Relaxed structures from a DFT study of bis(1-dimethylamino-2-methyl-2-propoxo)nickel adsorbed on bare Cu(111)

They can include metastable forms and reference structures, such as a clean host or a free molecule. Learned potentials proposed many of the starting structures, and made any amorphous part.

A slab (C12Cu108H28N2NiO2), relaxed in r2SCAN+rVV10 with the first 54 atoms held:
153
Lattice="13.0813 0 0 -6.5407 11.3288 0 0 0 30" pbc="T T F"
Cu 2.907 0 5
Cu 7.267 0 5
Cu 11.628 0 5
Cu 0.727 1.259 5
Cu 5.087 1.259 5
Cu 9.448 1.259 5
Cu -1.454 2.518 5
Cu 2.907 2.518 5
Cu 7.267 2.518 5
Cu 0.727 3.776 5
Cu 5.087 3.776 5
Cu 9.448 3.776 5
Cu -1.454 5.035 5
Cu 2.907 5.035 5
Cu 7.267 5.035 5
Cu -3.634 6.294 5
Cu 0.727 6.294 5
Cu 5.087 6.294 5
Cu -1.454 7.553 5
Cu 2.907 7.553 5
Cu 7.267 7.553 5
Cu -3.634 8.811 5
Cu 0.727 8.811 5
Cu 5.087 8.811 5
Cu -5.814 10.07 5
Cu -1.454 10.07 5
Cu 2.907 10.07 5
Cu 1.454 0 7.056
Cu 5.814 0 7.056
Cu 10.174 0 7.056
Cu -0.727 1.259 7.056
Cu 3.634 1.259 7.056
Cu 7.994 1.259 7.056
Cu 1.454 2.518 7.056
Cu 5.814 2.518 7.056
Cu 10.174 2.518 7.056
Cu -0.727 3.776 7.056
Cu 3.634 3.776 7.056
Cu 7.994 3.776 7.056
Cu -2.907 5.035 7.056
Cu 1.454 5.035 7.056
Cu 5.814 5.035 7.056
Cu -0.727 6.294 7.056
Cu 3.634 6.294 7.056
Cu 7.994 6.294 7.056
Cu -2.907 7.553 7.056
Cu 1.454 7.553 7.056
Cu 5.814 7.553 7.056
Cu -5.087 8.811 7.056
Cu -0.727 8.811 7.056
Cu 3.634 8.811 7.056
Cu -2.907 10.07 7.056
Cu 1.454 10.07 7.056
Cu 5.814 10.07 7.056
Cu 2.172 1.244 9.093
Cu 6.54 1.246 9.093
Cu 10.898 1.237 9.118
Cu -0.013 2.504 9.096
Cu 4.354 2.499 9.095
Cu 8.722 2.509 9.127
Cu 2.181 3.759 9.09
Cu 6.535 3.758 9.095
Cu 10.873 3.766 9.114
Cu -0.01 5.012 9.086
Cu 4.354 5.018 9.092
Cu 8.724 5 9.127
Cu -2.186 6.284 9.087
Cu 2.17 6.274 9.081
Cu 6.536 6.28 9.085
Cu -0.003 7.536 9.082
Cu 4.355 7.541 9.078
Cu 8.713 7.542 9.085
Cu -2.187 8.8 9.094
Cu 2.188 8.823 9.132
Cu 6.529 8.808 9.081
Cu -4.368 10.063 9.091
Cu -0.011 10.057 9.085
Cu -2.184 11.317 9.095
Cu 2.182 11.304 9.14
Cu 6.507 11.32 9.13
Cu 4.335 10.082 9.182
Cu 5.069 1.238 11.145
Cu 9.423 1.219 11.136
Cu 0.757 1.257 11.127
Cu -1.431 2.544 11.113
Cu 2.907 2.5 11.141
Cu 7.225 2.49 11.133
Cu 0.738 3.77 11.12
Cu 5.068 3.754 11.137
Cu 2.9 5.005 11.135
Cu 7.228 5.024 11.105
Cu -1.444 5.052 11.118
Cu -3.634 6.308 11.104
Cu 0.72 6.274 11.116
Cu 5.075 6.264 11.131
Cu -1.465 7.542 11.137
Cu 2.905 7.493 11.083
Cu 7.261 7.533 11.109
Cu -3.638 8.8 11.133
Cu 0.68 8.784 11.095
Cu 5.092 8.753 11.101
Cu 7.279 10.038 11.111
Cu -1.47 10.053 11.14
Cu -3.635 11.311 11.133
Cu 0.687 11.306 11.121
Cu 9.439 3.795 11.264
Cu 5.101 11.306 11.26
Cu 2.869 10.013 11.375
O 11.611 0.421 13.18
Ni 10.532 1.945 13.15
O 9.307 3.324 13.174
H 8.785 6.029 13.39
H 6.811 9.745 13.356
H -0.225 3.96 13.491
H 2.691 7.669 13.495
H 1.142 8.538 13.518
H 4.705 8.878 13.475
N 2.852 9.777 13.615
H 7.359 5.001 13.656
H -2.106 5.137 13.812
C 2.154 8.517 13.931
H 1.071 10.835 13.889
H 9.063 0.5 13.995
C 8.31 5.328 14.089
C 4.23 9.617 14.137
C 6.593 10.283 14.288
C 5.168 10.839 14.265
C 2.097 10.856 14.263
C 9.203 4.127 14.356
H -5.773 11.1 14.386
C -0.197 3.837 14.577
C -2.479 4.633 14.712
H 0.457 2.993 14.802
H 0.236 4.749 15.02
H 8.097 5.871 15.014
H 2.096 8.376 15.021
H 7.566 2.944 15.068
N -1.542 3.567 15.079
H 4.177 9.155 15.136
H 6.735 9.581 15.115
C 8.55 3.255 15.426
H 2.088 10.736 15.356
H -2.538 5.393 15.508
C 11.502 0.259 15.58
H 10.536 0.757 15.634
H 9.142 2.358 15.608
H 12.276 1.018 15.66
H 8.426 3.795 16.368
H 5.05 10.907 16.43
C -1.477 3.429 16.533
H -0.748 2.668 16.807
H 10.638 3.146 16.944
H -1.166 4.377 17.001

A slab (C12Cu108H28N2NiO2), relaxed in r2SCAN+rVV10 with the first 54 atoms held:
153
Lattice="13.0813 0 0 -6.5407 11.3288 0 0 0 30" pbc="T T F"
Cu 2.907 0 5
Cu 7.267 0 5
Cu 11.628 0 5
Cu 0.727 1.259 5
Cu 5.087 1.259 5
Cu 9.448 1.259 5
Cu -1.454 2.518 5
Cu 2.907 2.518 5
Cu 7.267 2.518 5
Cu 0.727 3.776 5
Cu 5.087 3.776 5
Cu 9.448 3.776 5
Cu -1.454 5.035 5
Cu 2.907 5.035 5
Cu 7.267 5.035 5
Cu -3.634 6.294 5
Cu 0.727 6.294 5
Cu 5.087 6.294 5
Cu -1.454 7.553 5
Cu 2.907 7.553 5
Cu 7.267 7.553 5
Cu -3.634 8.811 5
Cu 0.727 8.811 5
Cu 5.087 8.811 5
Cu -5.814 10.07 5
Cu -1.454 10.07 5
Cu 2.907 10.07 5
Cu 1.454 0 7.056
Cu 5.814 0 7.056
Cu 10.174 0 7.056
Cu -0.727 1.259 7.056
Cu 3.634 1.259 7.056
Cu 7.994 1.259 7.056
Cu 1.454 2.518 7.056
Cu 5.814 2.518 7.056
Cu 10.174 2.518 7.056
Cu -0.727 3.776 7.056
Cu 3.634 3.776 7.056
Cu 7.994 3.776 7.056
Cu -2.907 5.035 7.056
Cu 1.454 5.035 7.056
Cu 5.814 5.035 7.056
Cu -0.727 6.294 7.056
Cu 3.634 6.294 7.056
Cu 7.994 6.294 7.056
Cu -2.907 7.553 7.056
Cu 1.454 7.553 7.056
Cu 5.814 7.553 7.056
Cu -5.087 8.811 7.056
Cu -0.727 8.811 7.056
Cu 3.634 8.811 7.056
Cu -2.907 10.07 7.056
Cu 1.454 10.07 7.056
Cu 5.814 10.07 7.056
Cu 2.17 1.248 9.094
Cu 6.533 1.244 9.091
Cu 10.892 1.243 9.095
Cu -0.01 2.507 9.095
Cu 4.348 2.506 9.094
Cu 8.709 2.508 9.093
Cu 2.167 3.759 9.093
Cu 6.529 3.761 9.092
Cu 10.892 3.76 9.097
Cu -0.007 5.025 9.095
Cu 4.349 5.023 9.091
Cu 8.713 5.019 9.093
Cu -2.183 6.277 9.087
Cu 2.181 6.291 9.104
Cu 6.532 6.279 9.09
Cu 8.711 7.537 9.085
Cu 0.013 7.558 9.136
Cu 4.359 7.556 9.128
Cu -2.181 8.797 9.084
Cu 2.163 8.797 9.132
Cu 6.503 8.798 9.135
Cu 0.01 10.037 9.131
Cu 4.355 10.043 9.136
Cu -4.371 10.057 9.086
Cu -2.186 11.317 9.089
Cu 2.18 11.308 9.1
Cu 6.53 11.318 9.094
Cu 7.244 0.019 11.119
Cu 11.63 0.014 11.132
Cu 5.069 1.248 11.131
Cu 0.72 1.251 11.14
Cu 9.439 1.259 11.118
Cu 2.895 2.497 11.137
Cu 7.253 2.508 11.136
Cu 11.618 2.507 11.142
Cu 0.715 3.75 11.139
Cu 5.077 3.746 11.136
Cu 9.437 3.758 11.139
Cu -1.467 5.008 11.137
Cu 2.897 4.996 11.117
Cu 7.264 5.003 11.132
Cu 0.71 6.242 11.133
Cu 5.092 6.239 11.114
Cu 9.441 6.265 11.128
Cu -1.483 7.515 11.107
Cu 7.274 7.511 11.106
Cu -3.647 8.792 11.097
Cu -5.807 10.075 11.109
Cu -1.483 10.065 11.105
Cu -3.646 11.318 11.13
Cu 2.904 7.504 11.154
Cu 2.883 10.084 11.158
Cu 0.705 8.804 11.296
Cu 5.09 8.783 11.296
O 1.041 8.603 13.229
Ni 2.894 8.789 13.219
O 4.748 8.97 13.227
H 7.228 7.68 13.263
H -1.435 9.899 13.269
H 9.222 0.601 13.381
H 3.125 5.633 13.38
H 5.18 6.468 13.626
H -1.492 8.158 13.648
H 7.281 9.422 13.641
H 0.619 11.106 13.629
C 6.978 8.441 14.018
C -1.185 9.138 14.024
C 5.49 8.438 14.335
C 0.303 9.137 14.337
C 9.276 0.615 14.473
C 3.066 5.622 14.472
C 5.052 6.992 14.583
C 0.745 10.582 14.586
H 10.329 0.668 14.755
H 8.763 1.522 14.832
H 3.579 4.717 14.837
H 2.013 5.57 14.751
H 7.568 8.215 14.909
H -1.774 9.366 14.916
N 3.657 6.847 15.008
N 2.142 10.722 15.01
H 5.733 6.509 15.304
H 0.166 7.217 15.275
H 5.623 10.358 15.272
H 0.067 11.067 15.306
C 0.549 8.21 15.52
C 5.244 9.364 15.518
H 1.618 8.13 15.697
H 4.176 9.44 15.697
H 0.049 8.566 16.424
H 5.748 9.01 16.42
C 3.56 6.794 16.468
C 2.238 10.777 16.47
H 2.526 6.612 16.762
H 3.271 10.958 16.765
H 8.164 0.27 16.872
H 4.175 5.973 16.872
H 3.89 7.726 16.921
H 1.906 9.846 16.924

A slab (C12Cu108H28N2NiO2), relaxed in r2SCAN+rVV10 with the first 54 atoms held:
153
Lattice="13.0813 0 0 -6.5407 11.3288 0 0 0 30" pbc="T T F"
Cu 2.907 0 5
Cu 7.267 0 5
Cu 11.628 0 5
Cu 0.727 1.259 5
Cu 5.087 1.259 5
Cu 9.448 1.259 5
Cu -1.454 2.518 5
Cu 2.907 2.518 5
Cu 7.267 2.518 5
Cu 0.727 3.776 5
Cu 5.087 3.776 5
Cu 9.448 3.776 5
Cu -1.454 5.035 5
Cu 2.907 5.035 5
Cu 7.267 5.035 5
Cu -3.634 6.294 5
Cu 0.727 6.294 5
Cu 5.087 6.294 5
Cu -1.454 7.553 5
Cu 2.907 7.553 5
Cu 7.267 7.553 5
Cu -3.634 8.811 5
Cu 0.727 8.811 5
Cu 5.087 8.811 5
Cu -5.814 10.07 5
Cu -1.454 10.07 5
Cu 2.907 10.07 5
Cu 1.454 0 7.056
Cu 5.814 0 7.056
Cu 10.174 0 7.056
Cu -0.727 1.259 7.056
Cu 3.634 1.259 7.056
Cu 7.994 1.259 7.056
Cu 1.454 2.518 7.056
Cu 5.814 2.518 7.056
Cu 10.174 2.518 7.056
Cu -0.727 3.776 7.056
Cu 3.634 3.776 7.056
Cu 7.994 3.776 7.056
Cu -2.907 5.035 7.056
Cu 1.454 5.035 7.056
Cu 5.814 5.035 7.056
Cu -0.727 6.294 7.056
Cu 3.634 6.294 7.056
Cu 7.994 6.294 7.056
Cu -2.907 7.553 7.056
Cu 1.454 7.553 7.056
Cu 5.814 7.553 7.056
Cu -5.087 8.811 7.056
Cu -0.727 8.811 7.056
Cu 3.634 8.811 7.056
Cu -2.907 10.07 7.056
Cu 1.454 10.07 7.056
Cu 5.814 10.07 7.056
Cu 2.173 1.246 9.102
Cu 6.532 1.243 9.1
Cu 10.893 1.243 9.098
Cu -0.005 2.503 9.1
Cu 4.355 2.504 9.101
Cu 8.712 2.501 9.096
Cu 2.174 3.763 9.103
Cu 6.533 3.762 9.1
Cu 10.894 3.763 9.097
Cu -0.008 5.02 9.099
Cu 4.356 5.021 9.1
Cu 8.711 5.024 9.098
Cu -2.188 6.28 9.103
Cu 2.177 6.281 9.097
Cu 6.532 6.281 9.1
Cu -0.007 7.542 9.094
Cu 4.356 7.539 9.099
Cu 8.713 7.54 9.103
Cu -2.189 8.801 9.1
Cu 2.174 8.798 9.099
Cu 6.532 8.799 9.101
Cu -4.369 10.058 9.102
Cu -0.008 10.059 9.098
Cu 4.352 10.055 9.101
Cu -2.187 11.317 9.101
Cu 2.171 11.312 9.098
Cu 6.532 11.316 9.101
Cu 0.716 1.236 11.14
Cu 5.077 1.238 11.144
Cu 9.435 1.233 11.133
Cu 2.9 2.498 11.139
Cu 7.253 2.495 11.136
Cu 11.616 2.495 11.128
Cu 0.716 3.756 11.142
Cu 5.078 3.756 11.144
Cu 9.434 3.755 11.118
Cu -1.464 5.015 11.146
Cu 2.9 5.016 11.138
Cu 7.253 5.015 11.138
Cu 0.718 6.276 11.117
Cu 5.075 6.274 11.143
Cu 9.437 6.272 11.142
Cu -1.464 7.535 11.13
Cu 2.9 7.535 11.135
Cu 7.252 7.532 11.139
Cu -3.644 8.793 11.141
Cu 0.717 8.797 11.133
Cu 5.075 8.792 11.144
Cu 2.895 10.049 11.145
Cu 7.255 10.049 11.141
Cu -1.462 10.052 11.141
Cu -3.642 11.308 11.141
Cu 0.716 11.309 11.145
Cu 5.073 11.307 11.141
H 9.875 3.598 13.394
H 0.393 6.333 13.383
H 0.639 1.975 13.567
H -3.458 7.929 13.586
H 11.48 2.169 13.943
H -1.213 7.752 13.944
H 8.905 2.499 14.405
C 9.461 3.443 14.394
C 0.814 6.485 14.381
H 1.369 7.431 14.391
C 0.787 1.72 14.622
H 8.812 4.282 14.636
H 1.465 5.647 14.615
C -3.594 8.198 14.639
H 0.634 0.643 14.743
H -3.438 9.275 14.745
H 1.819 1.96 14.883
H 8.458 7.962 14.915
C 11.473 2.245 15.035
C -1.195 7.678 15.036
O 0.059 3.905 15.254
Ni -1.4 4.962 15.289
O -2.86 6.019 15.289
H 11.055 1.314 15.436
N 10.573 3.392 15.363
N -0.292 6.532 15.357
H -0.771 8.611 15.431
C -0.173 2.537 15.486
C -2.626 7.39 15.504
C 9.984 3.283 16.714
C 0.305 6.637 16.704
H 9.355 2.387 16.769
H 0.929 7.536 16.761
H 9.38 4.171 16.89
H 0.915 5.751 16.871
C 0.103 2.212 16.962
C -2.888 7.732 16.978
H -0.185 1.188 17.216
H 1.172 2.325 17.151
H -3.954 7.616 17.18
H -2.603 8.761 17.216
H 10.764 3.22 17.465
H -0.47 6.69 17.461
H -0.416 2.903 17.625
H -2.359 7.053 17.646

The free adsorbate (C12H28N2NiO2), relaxed in r2SCAN+rVV10:
45
C12H28N2NiO2
Ni 0.082 0.016 -0.358
O -1.53 0.792 -0.747
C -1.636 2.065 -0.176
C -2.712 2.857 -0.918
C -2.025 1.96 1.307
C -0.279 2.745 -0.394
N 0.823 1.772 -0.116
C 1.369 1.936 1.246
C 1.931 1.955 -1.075
H -2.467 2.915 -1.98
H -3.669 2.344 -0.816
H -2.819 3.87 -0.521
H -3.039 1.56 1.377
H -1.366 1.261 1.825
H -2 2.926 1.82
H -0.213 3.002 -1.452
H -0.128 3.658 0.194
H 1.855 2.915 1.336
H 0.57 1.868 1.979
H 2.088 1.138 1.418
H 2.693 1.209 -0.862
H 1.557 1.806 -2.086
H 2.347 2.966 -0.983
O 1.718 -0.757 -0.072
C 1.589 -2.074 0.382
C 1.293 -2.098 1.889
C 2.895 -2.823 0.119
C 0.474 -2.708 -0.46
N -0.656 -1.741 -0.609
C -1.233 -1.821 -1.966
C -1.738 -2.007 0.361
H 2.167 -1.724 2.425
H 1.065 -3.102 2.259
H 0.461 -1.432 2.125
H 2.838 -3.867 0.439
H 3.703 -2.338 0.669
H 3.137 -2.789 -0.944
H 0.88 -2.876 -1.458
H 0.1 -3.663 -0.073
H -2.026 -1.081 -2.045
H -1.628 -2.828 -2.149
H -0.459 -1.596 -2.697
H -2.196 -2.981 0.149
H -1.339 -2.016 1.371
H -2.475 -1.213 0.268

A slab (C12Cu108H28N2NiO2), relaxed in rev-vdW-DF2 with the first 54 atoms held:
153
Lattice="13.2553 0 0 -6.6277 11.4794 0 0 0 30.399" pbc="T T F"
Cu 2.946 0 5.066
Cu 7.364 0 5.066
Cu 11.783 0 5.066
Cu 0.737 1.276 5.066
Cu 5.155 1.276 5.066
Cu 9.574 1.276 5.066
Cu -1.473 2.551 5.066
Cu 2.946 2.551 5.066
Cu 7.364 2.551 5.066
Cu 0.737 3.826 5.066
Cu 5.155 3.826 5.066
Cu 9.574 3.826 5.066
Cu -1.473 5.102 5.066
Cu 2.946 5.102 5.066
Cu 7.364 5.102 5.066
Cu -3.682 6.378 5.066
Cu 0.737 6.378 5.066
Cu 5.155 6.378 5.066
Cu -1.473 7.654 5.066
Cu 2.946 7.654 5.066
Cu 7.364 7.654 5.066
Cu -3.682 8.928 5.066
Cu 0.737 8.928 5.066
Cu 5.155 8.928 5.066
Cu -5.891 10.204 5.066
Cu -1.473 10.204 5.066
Cu 2.946 10.204 5.066
Cu 1.473 0 7.15
Cu 5.891 0 7.15
Cu 10.309 0 7.15
Cu -0.737 1.276 7.15
Cu 3.682 1.276 7.15
Cu 8.1 1.276 7.15
Cu 1.473 2.551 7.15
Cu 5.891 2.551 7.15
Cu 10.309 2.551 7.15
Cu -0.737 3.826 7.15
Cu 3.682 3.826 7.15
Cu 8.1 3.826 7.15
Cu -2.946 5.102 7.15
Cu 1.473 5.102 7.15
Cu 5.891 5.102 7.15
Cu -0.737 6.378 7.15
Cu 3.682 6.378 7.15
Cu 8.1 6.378 7.15
Cu -2.946 7.654 7.15
Cu 1.473 7.654 7.15
Cu 5.891 7.654 7.15
Cu -5.155 8.928 7.15
Cu -0.737 8.928 7.15
Cu 3.682 8.928 7.15
Cu -2.946 10.204 7.15
Cu 1.473 10.204 7.15
Cu 5.891 10.204 7.15
Cu 11.039 1.249 9.243
Cu 2.199 1.256 9.211
Cu 6.625 1.258 9.21
Cu -0.016 2.533 9.214
Cu 4.411 2.529 9.215
Cu 2.208 3.805 9.209
Cu 6.619 3.804 9.212
Cu 11.015 3.81 9.237
Cu -0.013 5.076 9.204
Cu 4.411 5.082 9.212
Cu 8.839 5.061 9.248
Cu -2.218 6.364 9.205
Cu 2.197 6.354 9.198
Cu 6.621 6.36 9.203
Cu -0.006 7.633 9.2
Cu 4.411 7.638 9.196
Cu 8.826 7.638 9.204
Cu -2.218 8.914 9.214
Cu 6.614 8.921 9.198
Cu -4.428 10.194 9.208
Cu -0.013 10.188 9.203
Cu -2.215 11.464 9.215
Cu 6.588 11.466 9.249
Cu 8.839 2.541 9.252
Cu 2.217 8.939 9.251
Cu 4.389 10.213 9.305
Cu 2.211 11.452 9.264
Cu 7.32 5.082 11.25
Cu -3.687 6.386 11.25
Cu 2.942 7.586 11.225
Cu 0.687 8.895 11.239
Cu 5.158 8.86 11.249
Cu 5.133 1.247 11.294
Cu 9.537 1.234 11.291
Cu 0.763 1.265 11.272
Cu 2.942 2.526 11.29
Cu 7.316 2.518 11.278
Cu -1.447 2.57 11.261
Cu 0.745 3.813 11.266
Cu 5.132 3.798 11.288
Cu -1.465 5.114 11.263
Cu 2.936 5.065 11.284
Cu 5.141 6.341 11.282
Cu 0.728 6.353 11.265
Cu -1.487 7.636 11.287
Cu 7.354 7.625 11.26
Cu -3.691 8.911 11.282
Cu -1.493 10.18 11.29
Cu 7.372 10.162 11.255
Cu 0.693 11.449 11.268
Cu -3.688 11.453 11.283
Cu 9.558 3.847 11.433
Cu 5.166 11.439 11.415
Cu 2.905 10.134 11.545
Ni 10.672 1.978 13.318
O 11.686 0.413 13.351
O 9.53 3.425 13.383
H 9.021 6.137 13.584
H 6.868 9.959 13.571
H -0.144 4.023 13.691
H 2.765 7.768 13.693
H 1.188 8.61 13.713
H 4.759 9.022 13.695
N 2.879 9.888 13.823
H 7.586 5.117 13.899
H -2.018 5.24 14.001
C 2.205 8.609 14.133
H 1.062 10.913 14.06
H 9.13 0.466 14.186
C 8.555 5.445 14.309
C 4.263 9.761 14.352
C 6.621 10.488 14.509
C 2.089 10.961 14.452
C 5.177 11.008 14.469
C 9.452 4.239 14.573
H -5.937 11.331 14.621
C -0.104 3.951 14.789
C -2.394 4.753 14.919
H 0.556 3.109 15.049
H 0.349 4.888 15.184
H 8.369 6.007 15.237
H 2.145 8.461 15.23
H 7.816 3.048 15.315
N -1.444 3.712 15.323
H 6.771 9.784 15.343
H 4.215 9.306 15.365
H 2.06 10.845 15.554
C 8.809 3.373 15.662
H -2.465 5.544 15.697
C 11.566 0.299 15.772
H 10.557 0.722 15.836
H 12.285 1.124 15.824
H 9.415 2.478 15.854
H 8.687 3.931 16.603
H 5.091 11.119 16.641
C -1.37 3.595 16.779
H -0.655 2.809 17.058
H 10.909 3.341 17.207
H -1.026 4.547 17.241

A slab (C12Cu108H28N2NiO2), relaxed in vdW-DF2 with the first 54 atoms held:
153
Lattice="13.7917 0 0 -6.8958 11.9439 0 0 0 31.629" pbc="T T F"
Cu 3.065 0 5.271
Cu 7.662 0 5.271
Cu 12.259 0 5.271
Cu 0.766 1.327 5.271
Cu 5.363 1.327 5.271
Cu 9.961 1.327 5.271
Cu -1.533 2.655 5.271
Cu 3.065 2.655 5.271
Cu 7.662 2.655 5.271
Cu 0.767 3.981 5.271
Cu 5.363 3.981 5.271
Cu 9.961 3.981 5.271
Cu -1.533 5.308 5.271
Cu 3.065 5.308 5.271
Cu 7.662 5.308 5.271
Cu -3.831 6.636 5.271
Cu 0.766 6.636 5.271
Cu 5.363 6.636 5.271
Cu -1.533 7.963 5.271
Cu 3.065 7.963 5.271
Cu 7.662 7.963 5.271
Cu -3.831 9.289 5.271
Cu 0.767 9.289 5.271
Cu 5.363 9.289 5.271
Cu -6.13 10.617 5.271
Cu -1.533 10.617 5.271
Cu 3.065 10.617 5.271
Cu 1.533 0 7.439
Cu 6.13 0 7.439
Cu 10.726 0 7.439
Cu -0.766 1.327 7.439
Cu 3.831 1.327 7.439
Cu 8.428 1.327 7.439
Cu 1.533 2.655 7.439
Cu 6.13 2.655 7.439
Cu 10.726 2.655 7.439
Cu -0.766 3.981 7.439
Cu 3.831 3.981 7.439
Cu 8.428 3.981 7.439
Cu -3.065 5.308 7.439
Cu 1.533 5.308 7.439
Cu 6.13 5.308 7.439
Cu -0.767 6.636 7.439
Cu 3.831 6.636 7.439
Cu 8.428 6.636 7.439
Cu -3.065 7.963 7.439
Cu 1.533 7.963 7.439
Cu 6.13 7.963 7.439
Cu -5.363 9.289 7.439
Cu -0.767 9.289 7.439
Cu 3.831 9.289 7.439
Cu -3.065 10.617 7.439
Cu 1.533 10.617 7.439
Cu 6.13 10.617 7.439
Cu 2.282 1.297 9.576
Cu 6.889 1.299 9.576
Cu 11.475 1.288 9.638
Cu -0.031 2.625 9.589
Cu 4.584 2.621 9.586
Cu 9.195 2.635 9.639
Cu 2.292 3.946 9.578
Cu 6.881 3.947 9.575
Cu 11.453 3.945 9.626
Cu 9.197 5.247 9.63
Cu -0.016 5.27 9.571
Cu 4.584 5.276 9.581
Cu -2.312 6.613 9.568
Cu 2.279 6.599 9.564
Cu 6.884 6.609 9.566
Cu -0.009 7.932 9.567
Cu 4.582 7.937 9.556
Cu 9.176 7.941 9.566
Cu -2.312 9.266 9.582
Cu 2.304 9.297 9.623
Cu 6.876 9.273 9.561
Cu -4.611 10.601 9.571
Cu -0.016 10.591 9.57
Cu -2.309 11.919 9.584
Cu 2.299 11.912 9.645
Cu 6.836 11.919 9.633
Cu 4.56 10.622 9.695
Cu 0.797 1.298 11.724
Cu 7.587 2.608 11.728
Cu -1.496 2.652 11.742
Cu 0.769 3.954 11.727
Cu -1.522 5.321 11.706
Cu 3.045 5.252 11.746
Cu 7.591 5.276 11.698
Cu 0.753 6.596 11.728
Cu 5.339 6.577 11.742
Cu -3.842 6.652 11.692
Cu -1.553 7.936 11.748
Cu 3.055 7.869 11.671
Cu 7.645 7.915 11.719
Cu 0.702 9.239 11.696
Cu 5.363 9.182 11.694
Cu -3.845 9.261 11.741
Cu 7.675 10.548 11.702
Cu -3.845 11.902 11.745
Cu 0.709 11.897 11.729
Cu 5.328 1.282 11.758
Cu 9.891 1.274 11.77
Cu 3.053 2.612 11.754
Cu 5.327 3.935 11.753
Cu -1.562 10.58 11.753
Cu 9.915 4.037 11.927
Cu 5.385 11.838 11.912
Cu 2.999 10.503 12.024
O 12.004 0.341 13.906
Ni 11.102 2.015 13.863
O 10.086 3.599 13.936
H 9.543 6.299 14.226
H 7.026 10.429 14.213
H -0.132 4.125 14.394
H 2.938 8.109 14.357
H 1.349 8.893 14.393
H 4.904 9.42 14.397
H 8.111 5.291 14.505
N 2.994 10.233 14.507
H -2.005 5.403 14.726
H 1.14 11.2 14.75
C 2.357 8.915 14.807
H 9.426 0.335 14.86
C 9.072 5.601 14.924
C 4.403 10.16 15.029
C 6.769 10.982 15.119
C 2.157 11.294 15.132
C 5.291 11.449 15.083
C 9.967 4.373 15.177
H -6.364 11.851 15.189
C -0.097 4.061 15.481
C -2.414 4.884 15.597
H 0.548 3.221 15.752
H 8.311 3.154 15.852
H 0.359 4.989 15.872
H 8.883 6.136 15.86
H 2.302 8.748 15.893
N -1.456 3.831 16.016
H 6.954 10.331 15.98
H 4.382 9.747 16.051
C 9.286 3.47 16.231
H 2.133 11.195 16.228
C 11.937 0.322 16.373
H 12.604 1.182 16.382
H 9.882 2.581 16.431
H -2.529 5.636 16.395
H 10.915 0.685 16.452
H 9.134 4.009 17.171
H 5.251 11.649 17.252
C -1.397 3.694 17.487
H -0.714 2.887 17.755
H 11.412 3.46 17.892
H -1.037 4.621 17.967

The free adsorbate (C12H28N2NiO2), relaxed in rev-vdW-DF2:
45
C12H28N2NiO2
Ni -0.076 0.303 0.201
O 1.585 1.019 -0.163
C 1.731 1.313 -1.533
C 2.855 2.344 -1.699
C 2.094 0.043 -2.327
C 0.401 1.945 -1.977
N -0.75 1.186 -1.379
C -1.319 0.204 -2.334
C -1.833 2.114 -0.975
H 2.627 3.248 -1.117
H 3.794 1.918 -1.32
H 3.002 2.624 -2.754
H 3.094 -0.296 -2.019
H 1.39 -0.77 -2.099
H 2.106 0.214 -3.416
H 0.365 2.96 -1.557
H 0.274 2.018 -3.072
H -1.758 0.735 -3.198
H -0.537 -0.473 -2.69
H -2.09 -0.372 -1.809
H -2.63 1.53 -0.501
H -1.437 2.838 -0.253
H -2.224 2.651 -1.86
O -1.756 -0.334 0.616
C -1.686 -1.494 1.413
C -1.419 -2.737 0.542
C -3.022 -1.673 2.143
C -0.579 -1.232 2.449
N 0.596 -0.573 1.785
C 1.191 0.453 2.676
C 1.657 -1.551 1.441
H -2.291 -2.912 -0.105
H -1.247 -3.645 1.144
H -0.553 -2.571 -0.115
H -3.018 -2.56 2.796
H -3.826 -1.793 1.402
H -3.244 -0.783 2.749
H -0.978 -0.512 3.177
H -0.245 -2.132 2.996
H 2.011 0.943 2.139
H 1.564 -0.019 3.603
H 0.427 1.198 2.927
H 2.073 -1.992 2.366
H 1.245 -2.351 0.819
H 2.439 -1.023 0.885

The free adsorbate (C12H28N2NiO2), relaxed in vdW-DF2:
45
C12H28N2NiO2
Ni -0.067 0.269 0.178
O 1.627 1 -0.205
C 1.766 1.382 -1.573
C 2.854 2.479 -1.669
C 2.201 0.166 -2.438
C 0.406 1.986 -2.015
N -0.757 1.179 -1.45
C -1.279 0.178 -2.441
C -1.89 2.09 -1.07
H 2.582 3.332 -1.044
H 3.803 2.078 -1.308
H 2.994 2.824 -2.699
H 3.198 -0.152 -2.125
H 1.527 -0.679 -2.292
H 2.236 0.411 -3.506
H 0.33 2.983 -1.58
H 0.296 2.077 -3.102
H -1.687 0.698 -3.316
H -0.478 -0.483 -2.759
H -2.057 -0.406 -1.954
H -2.682 1.489 -0.631
H -1.535 2.811 -0.336
H -2.259 2.621 -1.957
O -1.78 -0.39 0.61
C -1.732 -1.518 1.483
C -1.534 -2.829 0.673
C -3.074 -1.601 2.251
C -0.589 -1.253 2.501
N 0.621 -0.636 1.811
C 1.271 0.38 2.707
C 1.652 -1.668 1.455
H -2.411 -2.99 0.041
H -1.412 -3.702 1.323
H -0.667 -2.754 0.015
H -3.089 -2.443 2.951
H -3.89 -1.732 1.538
H -3.248 -0.677 2.804
H -0.949 -0.514 3.216
H -0.279 -2.147 3.056
H 2.1 0.833 2.169
H 1.628 -0.102 3.625
H 0.543 1.149 2.959
H 2.046 -2.131 2.368
H 1.209 -2.436 0.828
H 2.452 -1.173 0.909
